Relaxed surfaces of Ti5Te8 (C2/m)

Miller indices refer to the conventional cell with roughly a = 12.8 Å, b = 7.9 Å, c = 9.3 Å, beta = 132.9°. A slab's termination, or an adsorbate's site, needn't be the most stable one. Unless it was free, the lattice is the bulk crystal's, which may come from another functional.

A (11-1) slab (32 Te and 20 Ti atoms), relaxed in r2SCAN:
52
Lattice="7.516 0 0 3.5588 15.1616 0 0 0 24.309" pbc="T T F"
Te 3.681 3.021 7.257
Te 2.572 6.746 7.334
Te 9.218 10.602 7.257
Te 8.11 14.327 7.334
Te 0.792 0.132 7.751
Te 7.304 3.921 7.767
Te 6.33 7.713 7.751
Te 5.326 11.502 7.767
Ti 4.85 5.399 7.927
Ti 10.387 12.98 7.927
Ti 5.96 1.491 8.079
Ti 3.981 9.071 8.079
Ti 2.229 4.607 9.08
Ti 7.767 12.188 9.08
Ti 0.36 0.226 10.511
Te 4.576 5.221 10.526
Ti 5.898 7.807 10.511
Te 10.113 12.801 10.526
Te 5.422 1.385 10.626
Ti 7.02 3.62 10.554
Te 3.443 8.966 10.626
Ti 5.042 11.2 10.554
Te 1.955 2.435 10.853
Te 8.256 6.153 10.943
Te 7.493 10.015 10.853
Te 6.277 13.734 10.943
Te 5.787 7.486 13.366
Te 3.808 15.067 13.366
Te 6.55 3.624 13.456
Te 4.571 11.205 13.456
Te 3.083 4.673 13.683
Te 8.621 12.254 13.683
Te 3.929 0.838 13.783
Ti 1.485 2.439 13.755
Ti 8.145 5.832 13.798
Te 9.467 8.419 13.783
Ti 7.022 10.02 13.755
Ti 6.166 13.413 13.798
Ti 6.276 1.451 15.229
Ti 4.297 9.032 15.229
Ti 2.545 4.568 16.23
Ti 8.083 12.149 16.23
Ti 3.655 0.659 16.382
Ti 9.193 8.24 16.382
Te 1.201 2.137 16.542
Te 6.738 9.718 16.542
Te 7.713 5.926 16.558
Te 5.734 13.507 16.558
Te 3.954 6.893 16.975
Te 9.491 14.474 16.975
Te 4.824 3.037 17.052
Te 2.845 10.618 17.052

A (20-1) slab (32 Te and 20 Ti atoms, net moment 1.3 μB), relaxed in r2SCAN:
52
Lattice="7.9022 0 0 0 13.531 0 0 0 27.4855" pbc="T T F"
Ti 0 0.032 7.875
Te 3.951 2.183 8.779
Te 0 8.833 8.768
Te 2.079 12.238 8.77
Te 5.823 12.238 8.77
Te 1.976 5.615 8.899
Te 5.926 5.615 8.899
Te 3.951 8.929 9.042
Te 0 2.328 9.071
Ti 2.265 3.446 10.525
Ti 5.637 3.446 10.525
Ti 3.951 6.69 10.519
Ti 1.718 10.028 10.517
Ti 6.185 10.028 10.517
Ti 0 13.204 10.479
Ti 3.951 0.043 10.621
Ti 0 6.686 10.643
Te 3.951 11.185 12.009
Te 1.939 1.063 12.12
Te 5.963 1.063 12.12
Te 0 4.37 12.143
Te 1.982 7.833 12.235
Te 5.92 7.833 12.235
Te 3.951 4.513 12.318
Te 0 11.133 12.289
Ti 3.951 13.446 13.688
Ti 0 6.631 13.798
Te 0 2.034 15.167
Te 3.951 8.945 15.196
Te 3.951 2.177 15.342
Te 1.969 12.244 15.25
Te 5.933 12.244 15.25
Te 2.012 5.484 15.365
Te 5.89 5.484 15.365
Te 0 8.893 15.477
Ti 3.951 13.391 16.842
Ti 0 6.504 16.865
Ti 1.686 3.101 16.961
Ti 6.216 3.101 16.961
Ti 3.951 6.874 17.007
Ti 2.233 10.05 16.968
Ti 5.669 10.05 16.968
Ti 0 13.388 16.966
Te 3.951 4.219 18.415
Te 0 11.148 18.443
Te 1.975 0.932 18.586
Te 5.927 0.932 18.586
Te 0 4.364 18.707
Te 1.872 7.84 18.715
Te 6.03 7.84 18.715
Te 3.951 11.245 18.718
Ti 3.951 6.515 19.611

A (010) slab (48 Te and 30 Ti atoms), relaxed in r2SCAN:
78
Lattice="12.7874 0 0 0.2314 13.529 0 0 0 26.6069" pbc="T T F"
Te 8.108 1.251 7.354
Te 11.189 5.514 7.354
Te 1.83 8.015 7.354
Te 4.911 12.278 7.354
Ti 9.648 3.382 8.074
Ti 3.37 10.147 8.074
Te 4.691 2.179 9.246
Te 1.819 4.585 9.246
Te 11.2 8.944 9.246
Te 8.328 11.35 9.246
Ti 6.394 0 9.286
Ti 0.116 6.765 9.286
Te 11.444 2.045 9.421
Te 7.853 4.72 9.421
Te 5.166 8.809 9.421
Te 1.575 11.484 9.421
Ti 9.374 0.198 9.538
Ti 9.923 6.567 9.538
Ti 3.096 6.962 9.538
Ti 3.645 13.331 9.538
Ti 9.648 3.382 11.078
Ti 3.37 10.147 11.078
Te 1.594 1.139 11.28
Te 4.916 5.625 11.28
Te 8.103 7.904 11.28
Te 11.425 12.39 11.28
Te 7.831 1.209 11.426
Ti 3.255 3.382 11.412
Te 11.466 5.556 11.426
Te 1.553 7.973 11.426
Ti 9.764 10.147 11.412
Te 5.188 12.32 11.426
Ti 0 0 13.303
Ti 3.168 0.102 13.303
Te 4.89 2.279 13.303
Te 11.127 2.265 13.303
Te 1.619 4.485 13.303
Te 8.17 4.5 13.303
Ti 3.342 6.662 13.303
Ti 6.509 6.765 13.303
Ti 9.677 6.867 13.303
Te 4.849 9.029 13.303
Te 11.399 9.044 13.303
Te 8.129 11.25 13.303
Te 1.892 11.264 13.303
Ti 9.851 13.427 13.303
Te 7.831 1.209 15.181
Ti 3.255 3.382 15.194
Te 11.466 5.556 15.181
Te 1.553 7.973 15.181
Ti 9.764 10.147 15.194
Te 5.188 12.32 15.181
Te 1.594 1.139 15.327
Te 4.916 5.625 15.327
Te 8.103 7.904 15.327
Te 11.425 12.39 15.327
Ti 9.648 3.382 15.528
Ti 3.37 10.147 15.528
Ti 9.374 0.198 17.069
Ti 9.923 6.567 17.069
Ti 3.096 6.962 17.069
Ti 3.645 13.331 17.069
Te 11.444 2.045 17.186
Te 7.853 4.72 17.186
Te 5.166 8.809 17.186
Te 1.575 11.484 17.186
Ti 6.394 0 17.321
Ti 0.116 6.765 17.321
Te 4.691 2.179 17.361
Te 1.819 4.585 17.361
Te 11.2 8.944 17.361
Te 8.328 11.35 17.361
Ti 9.648 3.382 18.533
Ti 3.37 10.147 18.533
Te 8.108 1.251 19.253
Te 11.189 5.514 19.253
Te 1.83 8.015 19.253
Te 4.911 12.278 19.253

A (31-2) slab (48 Te and 30 Ti atoms, net moment 3.6 μB), relaxed in r2SCAN:
78
Lattice="13.4678 0 0 6.6227 14.0953 0 0 0 25.5162" pbc="T T F"
Te 17.478 12.74 7.28
Te 9.235 2.275 7.368
Te 5.855 9.227 7.38
Te 7.587 5.77 7.485
Ti 19.768 13.995 7.777
Ti 5.217 6.776 8.535
Ti 15.127 13.958 8.49
Ti 7.015 3.343 8.598
Ti 17.086 10.242 8.579
Te 14.416 11.325 8.755
Te 5.989 0.697 8.873
Te 4.328 4.213 8.854
Te 16.086 7.68 8.854
Te 7.792 12.323 9.148
Te 11.15 5.368 9.215
Te 12.673 1.819 9.434
Te 9.283 8.759 9.373
Ti 10.06 2.973 9.955
Ti 6.708 9.879 9.968
Ti 18.62 13.052 9.974
Ti 8.709 6.141 10.08
Ti 13.607 13.062 10.823
Te 9.52 0.207 10.883
Te 2.786 1.244 10.891
Ti 3.567 5.989 10.874
Te 14.484 4.78 10.956
Te 6.091 7.235 10.958
Te 12.862 8.305 11.028
Te 17.796 10.66 11.045
Te 11.102 11.779 10.974
Te 7.713 3.742 11.077
Ti 10.426 9.184 11.865
Ti 12.005 5.819 11.953
Ti 8.705 12.881 11.987
Ti 13.986 2.262 12.052
Te 11.277 3.184 12.59
Te 7.85 10.259 12.562
Te 19.606 13.755 12.587
Te 9.487 6.699 12.723
Te 14.578 11.286 12.793
Te 6.165 0.706 12.927
Te 4.459 4.23 12.93
Te 16.215 7.726 12.955
Ti 3.456 1.628 13.464
Ti 15.36 5.104 13.529
Ti 12.06 12.166 13.563
Ti 13.639 8.8 13.651
Te 9.729 0.147 14.439
Te 12.963 6.206 14.542
Te 6.269 7.325 14.471
Te 11.203 9.68 14.488
Te 14.657 2.646 14.625
Te 7.922 3.683 14.634
Te 17.974 10.749 14.559
Ti 7.03 11.996 14.642
Te 9.581 13.204 14.56
Ti 10.458 4.923 14.693
Ti 15.356 11.844 15.436
Ti 5.445 4.933 15.542
Ti 3.889 8.106 15.548
Ti 7.382 0.917 15.562
Te 4.769 2.07 16.082
Te 14.782 9.226 16.143
Te 12.915 12.617 16.301
Te 2.805 5.662 16.368
Te 11.453 3.193 16.643
Te 7.979 10.305 16.662
Te 19.737 13.772 16.662
Te 9.649 6.66 16.761
Ti 10.427 0.547 16.918
Ti 6.979 7.743 16.937
Ti 8.938 4.027 17.026
Ti 5.38 11.209 16.981
Ti 4.297 3.99 17.739
Te 16.478 12.215 18.031
Te 8.207 1.615 18.149
Te 4.742 8.758 18.136
Te 6.587 5.245 18.236
